Relaxed structures: P63/mmc V2AlC(0001) on Pm-3n V3Si(100)

15 cells of V2AlC(0001) on 5 of V3Si(100), with [7-5-20] along [012]; the film is strained by +2.6% and −1.2% in the plane and −0.4% along its normal. The learned potential PET-MAD placed the film on the substrate, for up to three pairs of terminations. DFT then relaxed up to 6 Å on each side of the interface, with the rest of the substrate held and the rest of the film rigid, and the same atoms of each slab alone.

The interface (30 Al, 30 C, 25 Si and 135 V atoms), relaxed in r2SCAN+rVV10:
220
Lattice="4.6735 9.3469 0 -9.3469 4.6735 0 0 0 38.4" pbc="T T F"
V -0.003 2.335 7.543
V -4.676 7.009 7.543
V -0.003 7.009 7.543
V -4.676 11.682 7.543
V -0.003 11.682 7.543
Si -0.001 0.001 8.633
Si -4.674 4.674 8.633
Si -0.001 4.674 8.633
Si -4.674 9.348 8.633
Si -0.001 9.348 8.633
V -2.337 1.22 8.685
V -2.337 3.453 8.674
V -7.011 5.893 8.685
V -2.337 5.893 8.685
V 2.336 5.893 8.685
V -7.01 8.126 8.674
V -2.337 8.127 8.674
V 2.337 8.127 8.674
V -2.337 10.567 8.685
V -2.337 12.8 8.674
V -4.672 2.338 9.679
V 0.002 2.338 9.679
V -4.672 7.012 9.679
V 0.002 7.012 9.679
V -4.672 11.685 9.679
Si -2.336 2.339 10.98
V -8.167 4.675 10.952
V -5.849 4.676 10.952
V -3.494 4.675 10.952
V -1.175 4.676 10.952
V 1.18 4.676 10.952
Si -7.009 7.013 10.98
Si -2.336 7.013 10.98
Si 2.338 7.013 10.98
V -5.849 9.349 10.952
V -3.494 9.349 10.952
V -1.176 9.349 10.952
V 1.18 9.349 10.952
V 3.498 9.349 10.952
Si -2.336 11.686 10.98
V -4.671 2.337 12.117
V 0.002 2.337 12.117
V -4.671 7.01 12.117
V 0.002 7.01 12.117
V -4.671 11.684 12.117
V -6.989 3.499 13.277
V -2.345 3.521 13.254
Si -4.672 4.678 13.275
Si -0.012 4.698 13.269
V -7 5.833 13.252
V 2.335 5.848 13.278
V -2.351 5.86 13.286
V -6.997 8.214 13.251
V -2.328 8.18 13.296
V 2.337 8.174 13.274
Si -0.002 9.344 13.289
Si -4.669 9.351 13.285
V -2.343 10.512 13.295
V 2.323 10.488 13.255
Si -4.661 14.001 13.257
V -0.004 2.339 14.381
V -4.67 2.334 14.457
V -4.673 7.023 14.46
V -0.024 7.022 14.496
V -4.647 11.677 14.481
Si -2.35 2.32 15.508
Si -7 7.039 15.498
V -8.127 4.679 15.555
V -5.833 4.699 15.613
V -3.523 4.668 15.62
V -1.227 4.676 15.574
V 1.122 4.7 15.601
Si -2.357 7.024 15.598
Si 2.339 7.011 15.562
V 1.185 9.319 15.591
V 3.547 9.332 15.584
V -5.85 9.377 15.589
V -3.512 9.356 15.636
Si -2.316 11.686 15.585
V -1.147 9.353 15.653
V 0.001 2.345 16.717
V 0.031 11.641 17.026
V -4.601 11.746 17.017
V -0.072 6.946 17.082
V -4.715 7.077 17.057
V -2.056 1.04 17.714
V -7.269 8.31 17.707
V -2.474 3.307 17.816
V -6.97 3.535 17.823
Si -9.094 4.828 17.833
V -2.435 5.822 17.84
V 2.159 5.838 17.817
V -6.926 6.068 17.796
V 2.542 8.147 17.827
Si -0.282 4.504 17.881
Si -4.712 4.677 17.859
V -2.389 8.23 17.881
Si 0.175 9.275 17.905
Si -4.783 9.445 17.885
V -2.209 10.514 17.878
V -0.002 2.332 19.688
V -4.983 3.242 19.922
V -4.299 6.07 19.906
V -5.861 10.74 19.938
V -2.118 4.25 20.011
V -7.185 5.075 20.002
V 0.689 5.159 20.003
V -1.512 6.974 19.991
V -6.421 7.906 19.957
V 1.223 7.932 19.952
V -3.675 8.862 20.019
V 4.001 8.853 19.992
V -0.958 9.771 20.036
V 1.816 10.763 19.951
V -3.109 11.665 20.001
C -1.632 2.624 21.023
C 1.195 3.541 20.993
C -8.845 5.444 21.034
C -6.629 3.538 21.112
C -3.823 4.5 21.056
C -0.972 5.44 21.135
C -5.984 6.331 21.059
C 1.816 6.376 21.091
C -3.177 7.279 21.099
C -0.403 8.228 21.134
C -5.353 9.17 21.114
C 2.367 9.181 21.087
C 0.193 11.046 21.087
C -4.77 11.981 21.094
C -2.586 10.108 21.151
V -7.677 6.669 22.143
V -1.115 1.083 22.167
V -3.299 2.928 22.181
V -0.454 3.815 22.163
V -5.468 4.796 22.191
V 2.323 4.786 22.189
V -2.673 5.714 22.216
V 0.15 6.667 22.23
V -4.852 7.574 22.207
V 2.919 7.611 22.2
V -2.059 8.517 22.24
V 0.748 9.481 22.217
V -4.252 10.413 22.222
V -1.431 11.346 22.223
V -3.626 13.223 22.202
Al 0.036 2.276 24.346
Al -4.949 3.211 24.346
Al -2.145 4.146 24.346
Al -7.13 5.08 24.346
Al 0.659 5.08 24.346
Al -4.326 6.015 24.346
Al -1.522 6.95 24.346
Al -6.507 7.884 24.346
Al 1.282 7.884 24.346
Al -3.702 8.819 24.346
Al 4.087 8.819 24.346
Al -0.899 9.754 24.346
Al -5.883 10.688 24.346
Al 1.906 10.688 24.346
Al -3.079 11.623 24.346
V -1.114 1.044 26.49
V -3.295 2.914 26.49
V -0.491 3.848 26.49
V -5.476 4.783 26.49
V 2.313 4.783 26.49
V -2.672 5.718 26.49
V -7.657 6.652 26.49
V 0.132 6.652 26.49
V -4.853 7.587 26.49
V 2.936 7.587 26.49
V -2.049 8.522 26.49
V 0.755 9.456 26.49
V -4.229 10.391 26.49
V -1.426 11.326 26.49
V -3.606 13.195 26.49
C -1.636 2.607 27.613
C -6.621 3.542 27.613
C 1.168 3.542 27.613
C -3.817 4.476 27.613
C -8.802 5.411 27.613
C -1.013 5.411 27.613
C -5.998 6.346 27.613
C 1.791 6.346 27.613
C -3.194 7.28 27.613
C -0.39 8.215 27.613
C -5.375 9.15 27.613
C 2.414 9.15 27.613
C -2.571 10.084 27.613
C 0.233 11.019 27.613
C -4.752 11.954 27.613
V 0.025 2.302 28.728
V -4.96 3.236 28.728
V -2.155 4.171 28.728
V -7.141 5.106 28.728
V 0.649 5.106 28.728
V -4.336 6.04 28.728
V -1.532 6.975 28.728
V -6.517 7.91 28.728
V 1.272 7.91 28.728
V -3.713 8.844 28.728
V 4.076 8.844 28.728
V -0.909 9.779 28.728
V -5.894 10.714 28.728
V 1.895 10.714 28.728
V -3.09 11.648 28.728
Al -1.124 1.067 30.925
Al -3.305 2.936 30.925
Al -0.501 3.871 30.925
Al -5.486 4.805 30.925
Al 2.303 4.805 30.925
Al -2.682 5.74 30.925
Al -7.667 6.675 30.925
Al 0.122 6.675 30.925
Al -4.863 7.609 30.925
Al 2.926 7.609 30.925
Al -2.059 8.544 30.925
Al 0.745 9.479 30.925
Al -4.24 10.413 30.925
Al -1.436 11.348 30.925
Al -3.617 13.218 30.925

The slab of Pm-3n V3Si(100) alone (25 Si and 75 V atoms), relaxed in r2SCAN+rVV10:
100
Lattice="4.6735 9.3469 0 -9.3469 4.6735 0 0 0 24" pbc="T T F"
V -0.003 2.335 6.843
V -4.676 7.009 6.843
V -0.003 7.009 6.843
V -4.676 11.682 6.843
V -0.003 11.682 6.843
Si -0.001 0.001 7.934
Si -4.674 4.674 7.934
Si -0.001 4.674 7.934
Si -4.674 9.348 7.934
Si -0.001 9.348 7.934
V -2.337 1.22 7.985
V -2.337 3.453 7.975
V -7.011 5.893 7.985
V -2.337 5.893 7.985
V 2.336 5.893 7.985
V -7.01 8.126 7.975
V -2.337 8.127 7.975
V 2.337 8.127 7.975
V -2.337 10.567 7.985
V -2.337 12.8 7.975
V -4.672 2.338 8.98
V 0.002 2.338 8.98
V -4.672 7.012 8.98
V 0.002 7.012 8.98
V -4.672 11.685 8.98
Si -2.336 2.339 10.28
V -8.167 4.675 10.252
V -5.849 4.676 10.252
V -3.494 4.675 10.252
V -1.175 4.676 10.252
V 1.18 4.676 10.252
Si -7.009 7.013 10.28
Si -2.336 7.013 10.28
Si 2.338 7.013 10.28
V -5.849 9.349 10.252
V -3.494 9.349 10.252
V -1.176 9.349 10.252
V 1.18 9.349 10.252
V 3.498 9.349 10.252
Si -2.336 11.686 10.28
V -4.671 2.337 11.417
V 0.002 2.337 11.417
V -4.671 7.01 11.417
V 0.002 7.01 11.417
V -4.671 11.684 11.417
V -6.995 3.507 12.59
V -2.322 3.508 12.586
Si -9.345 4.673 12.582
Si -4.671 4.675 12.582
Si 0.003 4.673 12.582
V -7.021 5.842 12.589
V -2.345 5.839 12.582
V 2.325 5.839 12.589
V -6.996 8.181 12.586
V -2.32 8.184 12.588
V 2.349 8.183 12.58
Si -4.671 9.348 12.582
Si 0.002 9.35 12.583
V -2.346 10.516 12.586
V 2.326 10.515 12.588
V -4.671 2.34 13.76
V 0.002 2.335 13.76
V -4.673 7.012 13.761
V 0.002 7.011 13.752
V -4.669 11.684 13.762
Si -2.335 2.337 14.871
V -8.196 4.665 14.905
V -5.819 4.685 14.905
V -3.501 4.67 14.904
V -1.165 4.686 14.906
V 1.153 4.663 14.909
Si -7.01 7.008 14.883
Si -2.335 7.02 14.871
Si 2.34 7.003 14.872
V -3.511 9.344 14.905
V 1.168 9.336 14.907
V -5.829 9.353 14.905
V -1.151 9.36 14.909
V 3.506 9.353 14.904
Si -2.333 11.69 14.883
V -4.657 2.341 16.234
V -0.014 2.334 16.233
V -4.66 7.016 16.229
V 0.002 7.011 16.234
V -4.678 11.681 16.229
V -2.34 3.589 17.082
V -7.008 3.661 17.084
V -7.007 5.691 17.084
V 2.335 5.723 17.087
V -2.322 5.767 17.08
V -7.013 8.31 17.078
V -2.331 8.291 17.09
V 2.326 8.261 17.079
V -2.329 10.389 17.076
V 2.343 10.429 17.083
Si -4.647 4.683 17.245
Si -0.012 4.67 17.248
Si -4.669 9.349 17.245
Si 4.653 9.341 17.245
Si 0.013 9.351 17.249

The strained slab of P63/mmc V2AlC(0001) alone (30 Al, 30 C and 60 V atoms), relaxed in r2SCAN+rVV10:
120
Lattice="4.6735 9.3469 0 -9.3469 4.6735 0 0 0 24" pbc="T T F"
V -2.794 1.415 6.54
V 0.01 2.35 6.54
V -4.975 3.285 6.54
V -2.171 4.219 6.54
V -7.156 5.154 6.54
V 0.633 5.154 6.54
V -4.352 6.089 6.54
V -1.548 7.023 6.54
V -6.533 7.958 6.54
V 1.256 7.958 6.54
V -3.729 8.893 6.54
V 4.06 8.893 6.54
V -0.925 9.828 6.54
V -5.91 10.762 6.54
V -3.106 11.697 6.54
C -1.646 2.645 7.569
C -6.631 3.579 7.569
C 1.158 3.579 7.569
C -3.827 4.514 7.569
C -8.812 5.449 7.569
C -1.023 5.449 7.569
C -6.008 6.383 7.569
C 1.781 6.383 7.569
C -3.204 7.318 7.569
C -0.4 8.253 7.569
C -5.385 9.188 7.569
C 2.404 9.188 7.569
C -2.581 10.122 7.569
C 0.223 11.057 7.569
C -4.762 11.992 7.569
V -1.123 1.076 8.715
V -3.304 2.945 8.715
V -0.5 3.88 8.715
V -5.485 4.814 8.715
V 2.304 4.814 8.715
V -2.681 5.749 8.715
V -7.666 6.684 8.715
V 0.123 6.684 8.715
V -4.862 7.619 8.715
V 2.927 7.619 8.715
V -2.058 8.553 8.715
V 0.746 9.488 8.715
V -4.239 10.423 8.715
V -1.435 11.357 8.715
V -3.616 13.227 8.715
Al 0.026 2.304 10.873
Al -4.958 3.238 10.873
Al -2.154 4.173 10.873
Al -7.139 5.108 10.873
Al 0.65 5.108 10.873
Al -4.335 6.043 10.873
Al -1.531 6.977 10.873
Al -6.516 7.912 10.873
Al 1.273 7.912 10.873
Al -3.712 8.847 10.873
Al 4.077 8.847 10.873
Al -0.908 9.781 10.873
Al -5.893 10.716 10.873
Al 1.896 10.716 10.873
Al -3.089 11.651 10.873
V -1.124 1.072 13.017
V -3.305 2.941 13.017
V -0.5 3.876 13.017
V -5.485 4.811 13.017
V 2.304 4.811 13.017
V -2.681 5.745 13.017
V -7.667 6.68 13.017
V 0.123 6.68 13.017
V -4.862 7.615 13.017
V 2.927 7.615 13.017
V -2.058 8.549 13.017
V 0.746 9.484 13.017
V -4.239 10.419 13.017
V -1.435 11.354 13.017
V -3.616 13.223 13.017
C -1.646 2.635 14.139
C -6.631 3.569 14.139
C 1.158 3.569 14.139
C -3.827 4.504 14.139
C -8.812 5.439 14.139
C -1.022 5.439 14.139
C -6.008 6.373 14.139
C 1.781 6.373 14.139
C -3.204 7.308 14.139
C -0.399 8.243 14.139
C -5.384 9.178 14.139
C 2.405 9.178 14.139
C -2.58 10.112 14.139
C 0.224 11.047 14.139
C -4.761 11.982 14.139
V -2.788 1.395 15.255
V 0.016 2.329 15.255
V -4.969 3.264 15.255
V -2.165 4.199 15.255
V -7.15 5.133 15.255
V 0.639 5.133 15.255
V -4.346 6.068 15.255
V -1.542 7.003 15.255
V -6.527 7.937 15.255
V 1.262 7.937 15.255
V -3.723 8.872 15.255
V 4.066 8.872 15.255
V -0.919 9.807 15.255
V -5.904 10.741 15.255
V -3.1 11.676 15.255
Al -1.134 1.094 17.452
Al -3.315 2.964 17.452
Al -0.511 3.898 17.452
Al -5.496 4.833 17.452
Al 2.293 4.833 17.452
Al -2.692 5.768 17.452
Al -7.677 6.702 17.452
Al 0.112 6.702 17.452
Al -4.873 7.637 17.452
Al 2.916 7.637 17.452
Al -2.069 8.572 17.452
Al 0.735 9.506 17.452
Al -4.25 10.441 17.452
Al -1.445 11.376 17.452
Al -3.627 13.245 17.452

The interface (30 Al, 30 C, 25 Si and 135 V atoms), relaxed in r2SCAN+rVV10:
220
Lattice="4.6735 9.3469 0 -9.3469 4.6735 0 0 0 35.84" pbc="T T F"
Si -2.34 2.335 6.567
V -8.304 4.669 6.586
V -5.721 4.669 6.587
V -3.63 4.669 6.586
V -1.048 4.669 6.587
V 1.043 4.669 6.586
Si -7.014 7.008 6.567
Si -2.34 7.008 6.567
Si 2.333 7.008 6.567
V -5.721 9.343 6.587
V -3.63 9.342 6.586
V -1.048 9.343 6.587
V 1.043 9.342 6.586
V 3.626 9.343 6.587
Si -2.34 11.682 6.567
V -0.002 2.336 7.549
V -4.675 7.01 7.549
V -0.002 7.01 7.549
V -4.675 11.683 7.549
V -0.002 11.683 7.549
V -7.012 3.516 8.834
V -2.339 3.516 8.834
V -7.015 5.828 8.837
V -2.341 5.828 8.837
V 2.332 5.828 8.837
V -7.012 8.189 8.834
V -2.339 8.189 8.834
V 2.335 8.189 8.834
V -2.341 10.501 8.837
V 2.332 10.501 8.837
Si -4.676 4.672 8.865
Si -0.002 4.672 8.865
Si -4.676 9.345 8.865
Si -0.002 9.345 8.865
Si 4.671 9.345 8.865
V -4.673 2.336 9.961
V 0.001 2.336 9.961
V -4.673 7.009 9.961
V 0.001 7.009 9.961
V -4.673 11.683 9.961
Si -2.337 2.337 11.139
V -8.179 4.673 11.139
V -5.842 4.673 11.139
V -3.505 4.673 11.139
V -1.168 4.673 11.139
V 1.168 4.673 11.139
Si -7.01 7.01 11.139
Si -2.337 7.01 11.139
Si 2.337 7.01 11.139
V -5.842 9.347 11.139
V -3.505 9.347 11.139
V -1.168 9.347 11.139
V 1.168 9.347 11.139
V 3.505 9.347 11.139
Si -2.337 11.684 11.139
V -4.674 2.337 12.29
V -0.001 2.346 12.299
V -4.678 7.01 12.309
V 0.004 7.013 12.298
V -4.676 11.666 12.312
V -2.344 3.536 13.403
V 2.349 8.184 13.445
V 2.35 10.493 13.413
Si -9.316 4.682 13.456
Si -4.68 4.662 13.473
Si 0.009 4.686 13.463
V -2.343 5.841 13.481
V 2.382 5.842 13.45
V -6.985 5.858 13.504
V -7.005 8.183 13.507
V -2.355 8.16 13.484
Si -4.661 9.346 13.519
Si 0 9.34 13.463
V -2.332 10.503 13.497
V -2.33 12.842 13.506
V 0.046 2.385 14.59
V -4.673 6.979 14.649
V 0.006 7 14.598
V -0.027 11.646 14.605
V -4.639 11.709 14.629
Si -2.345 2.357 15.598
Si 2.389 7.029 15.736
V 3.533 9.47 15.716
V -3.55 4.583 15.811
V -1.232 4.701 15.823
V 1.212 4.715 15.841
V -1.151 9.289 15.845
V 1.262 9.316 15.806
V -5.875 4.612 15.867
V -8.185 4.715 15.93
Si -2.334 6.985 15.865
V -3.479 9.336 15.924
Si -2.295 11.656 15.895
Si -7.043 7.017 15.976
V -5.783 9.387 15.953
V -0.095 2.526 16.631
V 0.055 6.999 16.599
V -4.69 6.94 16.653
V 0.078 11.472 16.692
V -4.636 11.812 16.72
V -2.156 2.362 18.191
V -0.255 4.549 18.333
V -3.104 5.269 18.289
V 1.647 6.674 18.315
V -6.854 8.515 18.297
V 3.481 8.899 18.317
V -2.164 10.239 18.315
V -5.934 5.795 18.387
V -1.273 7.411 18.389
V 0.599 9.503 18.352
V -3.027 12.967 18.39
V 0.693 1.678 18.485
V -4.991 3.091 18.474
V -4.027 8.017 18.466
V -4.944 10.65 18.482
C -3.706 1.858 19.444
C -1.855 4.044 19.388
C 1.894 8.376 19.43
C -0.932 1.209 19.465
C 0.944 3.39 19.51
C -4.624 4.727 19.515
C 0.026 6.215 19.451
C -2.789 6.838 19.529
C -5.603 7.452 19.532
C -0.933 9.05 19.491
C -6.549 10.198 19.497
C -1.854 11.82 19.548
C -4.644 12.416 19.479
C -7.442 5.243 19.576
C -3.675 9.646 19.574
V -0.657 2.881 20.574
V -3.376 3.519 20.573
V -6.192 4.135 20.648
V -9.05 4.725 20.621
V 1.244 5.051 20.599
V -1.536 5.679 20.586
V -4.348 6.323 20.64
V -7.159 6.937 20.647
V 3.116 7.247 20.585
V 0.343 7.857 20.58
V -2.454 8.502 20.627
V -5.307 9.103 20.645
V 2.187 10.049 20.557
V -0.588 10.67 20.604
V -3.407 11.314 20.633
Al 0.61 1.731 22.755
Al -2.194 2.354 22.755
Al -4.998 2.977 22.755
Al -0.324 4.535 22.755
Al -3.128 5.158 22.755
Al -5.933 5.781 22.755
Al 1.545 6.716 22.755
Al -1.259 7.339 22.755
Al -4.063 7.962 22.755
Al -6.867 8.586 22.755
Al 3.414 8.897 22.755
Al 0.61 9.52 22.755
Al -2.194 10.143 22.755
Al -4.998 10.766 22.755
Al -3.128 12.947 22.755
V -0.622 2.881 24.899
V -3.426 3.504 24.899
V -6.23 4.128 24.899
V -9.034 4.751 24.899
V 1.248 5.062 24.899
V -1.556 5.685 24.899
V -4.36 6.308 24.899
V -7.165 6.932 24.899
V 3.117 7.243 24.899
V 0.313 7.866 24.899
V -2.491 8.489 24.899
V -5.295 9.113 24.899
V 2.182 10.047 24.899
V -0.622 10.67 24.899
V -3.426 11.293 24.899
C -0.928 1.222 26.022
C 0.941 3.403 26.022
C -1.863 4.027 26.022
C -4.667 4.65 26.022
C -7.471 5.273 26.022
C 0.006 6.207 26.022
C -2.798 6.831 26.022
C -5.602 7.454 26.022
C 1.876 8.388 26.022
C -0.928 9.011 26.022
C -3.732 9.635 26.022
C -6.537 10.258 26.022
C 0.941 11.192 26.022
C -1.863 11.816 26.022
C -4.667 12.439 26.022
V 0.636 1.742 27.137
V -2.168 2.365 27.137
V -4.972 2.988 27.137
V -0.299 4.546 27.137
V -3.103 5.169 27.137
V -5.907 5.792 27.137
V 1.57 6.727 27.137
V -1.234 7.35 27.137
V -4.038 7.973 27.137
V -6.842 8.596 27.137
V 3.44 8.908 27.137
V 0.636 9.531 27.137
V -2.168 10.154 27.137
V -4.972 10.777 27.137
V -3.103 12.958 27.137
Al -0.599 2.892 29.334
Al -3.403 3.515 29.334
Al -6.207 4.138 29.334
Al -9.011 4.761 29.334
Al 1.27 5.073 29.334
Al -1.534 5.696 29.334
Al -4.338 6.319 29.334
Al -7.142 6.942 29.334
Al 3.139 7.253 29.334
Al 0.335 7.877 29.334
Al -2.469 8.5 29.334
Al -5.273 9.123 29.334
Al 2.205 10.058 29.334
Al -0.599 10.681 29.334
Al -3.403 11.304 29.334
